Relaxed structures from a DFT study of these cases:
- Ru in place of one Si atom in the top plane of the Si-terminated PtSi(011) surface; axes b < a < c
- Ru in place of one Si atom 1.9 Å below the Si-terminated PtSi(011) surface; axes b < a < c
- Ru in place of one Si atom 3.1 Å below the Si-terminated PtSi(011) surface; axes b < a < c
- Ru in place of one Si atom 5.1 Å below the Si-terminated PtSi(011) surface; axes b < a < c

They can include metastable forms, forms that only their symmetry keeps from distorting, and reference structures, such as a clean host or a free molecule. Many lattices were held, and may come from another functional. Learned potentials proposed many of the starting structures, and made any amorphous part.

A slab (32 Pt, 1 Ru and 31 Si atoms), relaxed in rev-vdW-DF2 with the first 20 atoms held:
64
Lattice="8.9815 0 0 -1.863 8.7861 0 0 0 24.9" pbc="T T F"
Si 0.197 2.176 5.5
Si 5.962 3.749 5.5
Si 3.756 6.569 5.5
Si 0.54 8.143 5.5
Pt 2.426 1.629 6.359
Pt 6.959 1.682 6.359
Pt 5.985 6.022 6.359
Pt 1.537 6.075 6.359
Pt -0.69 4.241 6.709
Pt 3.758 4.189 6.709
Pt -1.664 8.582 6.709
Pt 2.869 8.634 6.709
Si 4.755 2.121 7.567
Si 1.539 3.695 7.567
Si -0.667 6.514 7.567
Si 5.098 8.088 7.567
Si 1.659 0.991 8.597
Si 7.425 2.565 8.597
Si 5.218 5.384 8.597
Si 2.002 6.958 8.597
Pt 8.391 0.525 9.495
Pt 7.424 4.846 9.543
Pt 2.972 4.908 9.502
Pt 3.846 0.462 9.575
Pt -0.229 7.443 9.727
Pt 5.176 3.035 9.763
Pt 0.73 3.068 9.835
Pt 4.275 7.472 9.81
Si 6.157 0.959 10.596
Si 0.746 5.363 10.608
Si 6.531 6.945 10.634
Si 2.97 2.567 10.701
Si 3.422 5.821 11.737
Si -0.133 1.426 11.761
Si 6.631 4.248 11.762
Si 1.173 8.641 11.805
Pt -1.068 8.085 12.388
Pt 4.355 3.729 12.618
Pt 6.564 1.928 12.737
Pt -0.137 3.687 12.723
Pt 3.409 8.083 12.716
Pt 5.647 6.227 12.803
Pt 1.192 6.26 12.775
Pt 2.138 1.915 12.873
Si 5.624 8.688 13.626
Si -0.968 5.793 13.74
Si 4.363 1.438 13.77
Si 2.156 4.194 13.769
Si 4.924 4.898 14.938
Si 8.039 3.055 14.98
Ru 6.991 7.472 14.959
Si 2.661 7.566 15.006
Pt 5.675 2.653 15.538
Pt 1.348 2.667 15.726
Pt 0.515 6.852 15.668
Si 1.215 0.277 15.836
Pt 3.524 0.863 15.945
Pt 2.669 5.193 15.878
Pt 7.791 0.92 15.96
Pt 7.195 5.04 15.95
Pt 4.694 7.124 16.09
Si 3.653 3.191 16.739
Si 0.418 4.698 16.791
Si 5.697 0.389 16.963

A slab (32 Pt, 1 Ru and 31 Si atoms), relaxed in rev-vdW-DF2 with the first 20 atoms held:
64
Lattice="8.9815 0 0 -1.863 8.7861 0 0 0 24.9" pbc="T T F"
Si 0.197 2.176 5.5
Si 5.962 3.749 5.5
Si 3.756 6.569 5.5
Si 0.54 8.143 5.5
Pt 2.426 1.629 6.359
Pt 6.959 1.682 6.359
Pt 5.985 6.022 6.359
Pt 1.537 6.075 6.359
Pt -0.69 4.241 6.709
Pt 3.758 4.189 6.709
Pt -1.664 8.582 6.709
Pt 2.869 8.634 6.709
Si 4.755 2.121 7.567
Si 1.539 3.695 7.567
Si -0.667 6.514 7.567
Si 5.098 8.088 7.567
Si 1.659 0.991 8.597
Si 7.425 2.565 8.597
Si 5.218 5.384 8.597
Si 2.002 6.958 8.597
Pt 3.856 0.464 9.548
Pt 8.39 0.53 9.526
Pt 2.973 4.896 9.469
Pt 7.416 4.855 9.528
Pt -0.23 7.446 9.748
Pt 5.188 3.034 9.79
Pt 0.724 3.06 9.81
Pt 4.294 7.468 9.81
Si 6.166 0.961 10.648
Si 0.738 5.343 10.574
Si 2.966 2.563 10.654
Si 6.551 6.977 10.654
Si 6.601 4.235 11.747
Si 3.392 5.848 11.693
Si -0.156 1.402 11.787
Si 1.171 8.643 11.778
Pt 4.347 3.779 12.589
Pt -1.074 8.106 12.59
Pt 3.432 8.131 12.629
Pt -0.182 3.689 12.682
Pt 1.191 6.263 12.702
Pt 2.12 1.927 12.799
Pt 6.596 1.888 12.824
Pt 5.674 6.319 12.812
Si 4.348 1.465 13.724
Si 2.086 4.208 13.738
Si -1.08 5.795 13.717
Si 5.757 8.597 13.794
Si 4.606 4.841 14.864
Si 2.627 7.593 14.907
Si 8 3.236 15.046
Pt 0.286 7.251 15.103
Pt 1.27 2.62 15.543
Pt 5.568 2.73 15.543
Pt 4.86 7.124 15.633
Pt 7.826 0.993 15.838
Pt 6.911 5.176 15.78
Pt 3.534 0.88 15.9
Pt 2.317 5.279 15.865
Si 1.148 0.347 16.108
Si 3.393 3.25 16.642
Si 5.749 0.319 16.794
Si 0.003 5.778 16.973
Ru 7.259 7.401 17.138

A slab (32 Pt, 1 Ru and 31 Si atoms), relaxed in rev-vdW-DF2 with the first 20 atoms held:
64
Lattice="8.9815 0 0 -1.863 8.7861 0 0 0 24.9" pbc="T T F"
Si 0.197 2.176 5.5
Si 5.962 3.749 5.5
Si 3.756 6.569 5.5
Si 0.54 8.143 5.5
Pt 2.426 1.629 6.359
Pt 6.959 1.682 6.359
Pt 5.985 6.022 6.359
Pt 1.537 6.075 6.359
Pt -0.69 4.241 6.709
Pt 3.758 4.189 6.709
Pt -1.664 8.582 6.709
Pt 2.869 8.634 6.709
Si 4.755 2.121 7.567
Si 1.539 3.695 7.567
Si -0.667 6.514 7.567
Si 5.098 8.088 7.567
Si 1.659 0.991 8.597
Si 7.425 2.565 8.597
Si 5.218 5.384 8.597
Si 2.002 6.958 8.597
Pt 3.858 0.493 9.507
Pt 2.985 4.917 9.509
Pt 7.407 4.864 9.513
Pt 8.402 0.539 9.628
Pt 0.725 3.063 9.736
Pt 5.209 3.037 9.834
Pt -0.204 7.416 9.755
Pt 4.281 7.515 9.786
Si 2.972 2.588 10.603
Si 0.743 5.335 10.634
Si 6.514 6.951 10.621
Si 6.196 0.993 10.769
Si 6.558 4.195 11.737
Si 3.344 5.852 11.726
Si 1.105 8.694 11.725
Si -0.139 1.429 11.915
Pt -1.087 7.995 12.399
Pt -0.124 3.821 12.467
Pt 3.343 8.19 12.587
Pt 4.338 3.829 12.676
Pt 2.167 2.031 12.759
Pt 1.205 6.3 12.833
Pt 5.587 6.285 12.779
Pt 6.685 1.976 13.056
Si -1.094 5.824 13.629
Si 4.348 1.519 13.738
Si 5.504 8.444 13.846
Si 1.967 4.164 13.873
Ru 0.187 0.985 14.471
Si 4.553 4.895 14.94
Si 2.326 7.723 14.867
Si 7.76 2.986 15.259
Pt 0.035 7.145 15.433
Pt 3.067 0.994 15.649
Pt 5.384 2.778 15.687
Pt 6.838 5.361 15.699
Pt 4.578 7.227 15.743
Pt 1.108 3.007 15.927
Pt 2.363 5.464 15.852
Si 6.911 7.985 16.067
Pt 7.362 0.999 16.572
Si 0.046 5.06 16.714
Si 3.318 3.277 16.827
Si 5.121 0.421 16.851

A slab (32 Pt, 1 Ru and 31 Si atoms), relaxed in rev-vdW-DF2 with the first 20 atoms held:
64
Lattice="8.9815 0 0 -1.863 8.7861 0 0 0 24.9" pbc="T T F"
Si 0.197 2.176 5.5
Si 5.962 3.749 5.5
Si 3.756 6.569 5.5
Si 0.54 8.143 5.5
Pt 2.426 1.629 6.359
Pt 6.959 1.682 6.359
Pt 5.985 6.022 6.359
Pt 1.537 6.075 6.359
Pt -0.69 4.241 6.709
Pt 3.758 4.189 6.709
Pt -1.664 8.582 6.709
Pt 2.869 8.634 6.709
Si 4.755 2.121 7.567
Si 1.539 3.695 7.567
Si -0.667 6.514 7.567
Si 5.098 8.088 7.567
Si 1.659 0.991 8.597
Si 7.425 2.565 8.597
Si 5.218 5.384 8.597
Si 2.002 6.958 8.597
Pt 3.87 0.47 9.517
Pt 2.98 4.922 9.508
Pt 8.371 0.516 9.553
Pt 7.402 4.858 9.564
Pt -0.232 7.417 9.743
Pt 0.728 3.042 9.768
Pt 5.215 3.057 9.784
Pt 4.291 7.485 9.819
Si 2.992 2.58 10.579
Si 0.74 5.345 10.614
Si 6.14 0.958 10.714
Si 6.514 6.951 10.711
Si 3.408 5.906 11.714
Si 1.142 8.704 11.742
Si -0.216 1.518 11.756
Si 6.623 4.245 11.823
Pt -1.086 8.091 12.415
Pt -0.062 3.891 12.509
Pt 4.345 3.855 12.584
Pt 3.366 8.144 12.721
Pt 2.205 2.048 12.75
Pt 1.212 6.383 12.794
Pt 6.458 1.947 12.867
Pt 5.686 6.31 12.937
Si 2.102 4.258 13.706
Si -1.007 5.928 13.742
Si 4.271 1.449 13.81
Si 5.566 8.543 13.988
Ru -0.014 1.498 14.139
Si 4.619 4.719 14.922
Si 2.354 7.484 14.94
Si 7.777 3.032 15.405
Pt 4.593 7.052 15.628
Pt 5.422 2.571 15.695
Pt 6.89 5.217 15.715
Pt 0.164 6.935 15.68
Si 0.85 0.162 15.917
Pt 3.23 0.779 15.925
Pt 2.367 5.103 15.869
Pt 7.564 0.797 16.363
Pt 1.067 2.623 16.474
Si 3.372 3.089 16.822
Si 0.058 4.815 16.827
Si 5.39 0.133 16.866

A slab (32 Pt, 1 Ru and 31 Si atoms), relaxed in rev-vdW-DF2 with the first 20 atoms held:
64
Lattice="8.9815 0 0 -1.863 8.7861 0 0 0 24.9" pbc="T T F"
Si 0.197 2.176 5.5
Si 5.962 3.749 5.5
Si 3.756 6.569 5.5
Si 0.54 8.143 5.5
Pt 2.426 1.629 6.359
Pt 6.959 1.682 6.359
Pt 5.985 6.022 6.359
Pt 1.537 6.075 6.359
Pt -0.69 4.241 6.709
Pt 3.758 4.189 6.709
Pt -1.664 8.582 6.709
Pt 2.869 8.634 6.709
Si 4.755 2.121 7.567
Si 1.539 3.695 7.567
Si -0.667 6.514 7.567
Si 5.098 8.088 7.567
Si 1.659 0.991 8.597
Si 7.425 2.565 8.597
Si 5.218 5.384 8.597
Si 2.002 6.958 8.597
Pt 3.86 0.47 9.519
Pt 8.381 0.527 9.526
Pt 2.994 4.907 9.513
Pt 7.406 4.85 9.54
Pt 5.209 3.029 9.811
Pt 0.721 3.077 9.784
Pt -0.224 7.442 9.756
Pt 4.291 7.48 9.782
Si 2.992 2.581 10.609
Si 0.752 5.364 10.59
Si 6.531 6.944 10.631
Si 6.131 0.947 10.704
Si -0.236 1.445 11.749
Si 6.564 4.193 11.768
Si 3.459 5.773 11.751
Si 1.26 8.752 11.831
Pt -1.029 8.145 12.505
Pt -0.186 3.76 12.581
Pt 3.43 8.063 12.563
Pt 2.016 1.985 12.673
Pt 4.378 3.689 12.734
Pt 1.213 6.287 12.732
Pt 5.715 6.288 12.813
Pt 6.573 1.837 12.87
Si 2.198 4.232 13.665
Si -1.001 5.875 13.67
Si 5.715 8.574 13.688
Ru 3.93 1.234 14.466
Si 1.512 0.398 14.744
Si 8.229 3.196 14.928
Si 2.637 7.703 14.862
Si 4.88 4.717 15.018
Pt 1.579 2.748 15.49
Pt 0.381 7.006 15.49
Pt 5.997 2.71 15.636
Pt 5.003 7.128 15.619
Pt 8.223 0.858 15.742
Pt 2.683 5.408 15.676
Pt 7.188 5.248 15.817
Si 5.84 0.465 16.415
Si 3.735 2.364 16.586
Si 0.539 4.747 16.7
Si 7.285 7.58 16.655
Pt 3.652 0.054 17.024

A slab (32 Pt, 1 Ru and 31 Si atoms), relaxed in rev-vdW-DF2 with the first 20 atoms held:
64
Lattice="8.9815 0 0 -1.863 8.7861 0 0 0 24.9" pbc="T T F"
Si 0.197 2.176 5.5
Si 5.962 3.749 5.5
Si 3.756 6.569 5.5
Si 0.54 8.143 5.5
Pt 2.426 1.629 6.359
Pt 6.959 1.682 6.359
Pt 5.985 6.022 6.359
Pt 1.537 6.075 6.359
Pt -0.69 4.241 6.709
Pt 3.758 4.189 6.709
Pt -1.664 8.582 6.709
Pt 2.869 8.634 6.709
Si 4.755 2.121 7.567
Si 1.539 3.695 7.567
Si -0.667 6.514 7.567
Si 5.098 8.088 7.567
Si 1.659 0.991 8.597
Si 7.425 2.565 8.597
Si 5.218 5.384 8.597
Si 2.002 6.958 8.597
Pt 8.385 0.531 9.516
Pt 2.969 4.898 9.493
Pt 7.413 4.853 9.504
Pt 3.838 0.456 9.612
Pt -0.225 7.446 9.741
Pt 5.177 3.022 9.79
Pt 0.733 3.078 9.797
Pt 4.3 7.456 9.753
Si 0.751 5.379 10.594
Si 6.548 6.961 10.618
Si 6.134 0.945 10.68
Si 2.972 2.551 10.711
Si -0.223 1.44 11.736
Si 6.557 4.237 11.707
Si 3.415 5.777 11.717
Si 3.162 0.037 12.009
Pt -0.216 3.774 12.532
Pt 3.51 8.031 12.467
Pt -1.026 8.144 12.526
Pt 4.374 3.742 12.621
Pt 6.586 1.905 12.83
Pt 1.922 1.967 12.841
Pt 1.204 6.288 12.761
Pt 5.743 6.311 12.806
Si 2.138 4.193 13.644
Si -1.009 5.887 13.678
Si 5.648 8.6 13.688
Ru 4.254 1.299 14.185
Si 1.295 0.419 14.846
Si 8.071 3.276 14.823
Si 2.513 7.724 14.763
Si 4.873 4.821 14.879
Pt 0.341 7.017 15.506
Pt 4.791 7.172 15.601
Pt 1.212 2.758 15.701
Pt 5.962 2.825 15.7
Pt 2.597 5.252 15.694
Pt 8.035 0.88 15.761
Pt 7.092 5.371 15.833
Si 3.613 2.895 16.076
Si 5.5 0.548 16.299
Pt 3.044 0.678 16.553
Si 0.337 4.818 16.703
Si 7.134 7.641 16.684

A slab (32 Pt, 1 Ru and 31 Si atoms), relaxed in rev-vdW-DF2 with the first 20 atoms held:
64
Lattice="8.9815 0 0 -1.863 8.7861 0 0 0 24.9" pbc="T T F"
Si 0.197 2.176 5.5
Si 5.962 3.749 5.5
Si 3.756 6.569 5.5
Si 0.54 8.143 5.5
Pt 2.426 1.629 6.359
Pt 6.959 1.682 6.359
Pt 5.985 6.022 6.359
Pt 1.537 6.075 6.359
Pt -0.69 4.241 6.709
Pt 3.758 4.189 6.709
Pt -1.664 8.582 6.709
Pt 2.869 8.634 6.709
Si 4.755 2.121 7.567
Si 1.539 3.695 7.567
Si -0.667 6.514 7.567
Si 5.098 8.088 7.567
Si 1.659 0.991 8.597
Si 7.425 2.565 8.597
Si 5.218 5.384 8.597
Si 2.002 6.958 8.597
Pt 3.894 0.514 9.493
Pt 8.387 0.536 9.534
Pt 2.958 4.883 9.482
Pt 7.405 4.865 9.507
Pt 4.291 7.449 9.735
Pt -0.207 7.466 9.713
Pt 0.719 3.068 9.781
Pt 5.176 3.056 9.786
Si 0.72 5.364 10.518
Si 6.125 0.951 10.644
Si 6.534 6.978 10.64
Si 2.966 2.468 10.652
Si 6.511 4.285 11.702
Si 3.307 5.923 11.697
Si -0.161 1.448 11.773
Pt 3.48 8.219 12.388
Pt -1.282 8.071 12.534
Pt -0.301 3.793 12.579
Pt 4.291 3.826 12.606
Pt 1.081 6.249 12.638
Pt 1.976 2.156 12.749
Pt 6.599 1.952 12.826
Pt 5.584 6.255 12.841
Si 4.341 1.592 13.712
Si 2.008 4.311 13.717
Si -1.058 5.929 13.74
Ru 1.055 8.574 13.67
Si 5.556 8.563 13.667
Si 7.917 3.221 14.861
Si 4.661 4.81 14.881
Si 1.208 0.418 15.142
Si 2.44 7.629 15.276
Pt 5.644 2.693 15.568
Pt 4.754 7.138 15.627
Pt 7.872 0.899 15.74
Pt 1.17 2.773 15.682
Pt 6.91 5.283 15.779
Pt 2.444 5.277 15.859
Pt 0.172 6.981 15.922
Pt 3.406 1.06 16.111
Si 5.678 0.478 16.805
Si 0.16 4.708 16.819
Si 6.929 7.581 16.757
Si 3.49 3.303 16.853

A slab (32 Pt, 1 Ru and 31 Si atoms), relaxed in rev-vdW-DF2 with the first 20 atoms held:
64
Lattice="8.9815 0 0 -1.863 8.7861 0 0 0 24.9" pbc="T T F"
Si 0.197 2.176 5.5
Si 5.962 3.749 5.5
Si 3.756 6.569 5.5
Si 0.54 8.143 5.5
Pt 2.426 1.629 6.359
Pt 6.959 1.682 6.359
Pt 5.985 6.022 6.359
Pt 1.537 6.075 6.359
Pt -0.69 4.241 6.709
Pt 3.758 4.189 6.709
Pt -1.664 8.582 6.709
Pt 2.869 8.634 6.709
Si 4.755 2.121 7.567
Si 1.539 3.695 7.567
Si -0.667 6.514 7.567
Si 5.098 8.088 7.567
Si 1.659 0.991 8.597
Si 7.425 2.565 8.597
Si 5.218 5.384 8.597
Si 2.002 6.958 8.597
Pt 4.037 0.473 9.361
Pt 8.294 0.492 9.464
Pt 7.368 4.838 9.518
Pt 2.958 4.917 9.526
Pt -0.265 7.27 9.743
Pt 5.211 3.088 9.791
Pt 4.309 7.409 9.823
Pt 0.663 3.114 9.85
Si 6.114 0.956 10.624
Si 0.737 5.342 10.661
Si 3.071 2.692 10.806
Si 6.529 6.972 10.753
Ru 1.852 0.785 10.968
Si 6.491 4.333 11.75
Si 3.265 5.974 11.731
Si -0.202 1.547 11.801
Pt 3.252 8.305 12.513
Pt 4.225 3.85 12.623
Pt -0.315 3.832 12.703
Pt -1.349 8.116 12.742
Pt 6.51 1.962 12.801
Pt 1.082 6.44 12.774
Pt 5.505 6.293 12.927
Pt 1.906 2.084 13.353
Si 4.205 1.504 13.626
Si 1.961 4.395 13.729
Si 5.438 8.615 13.744
Si -1.13 5.944 13.807
Si 2.32 7.672 14.797
Si 0.984 0.486 14.977
Si 7.8 3.292 14.984
Si 4.579 4.884 14.957
Pt 5.495 2.73 15.562
Pt 0.091 7.134 15.657
Pt 4.587 7.221 15.65
Pt 3.273 0.993 15.795
Pt 7.722 0.969 15.815
Pt 2.318 5.372 15.833
Pt 1.021 2.83 15.916
Pt 6.807 5.402 15.876
Si 5.459 0.441 16.74
Si 3.323 3.271 16.752
Si 6.849 7.689 16.823
Si 0.051 4.896 16.857
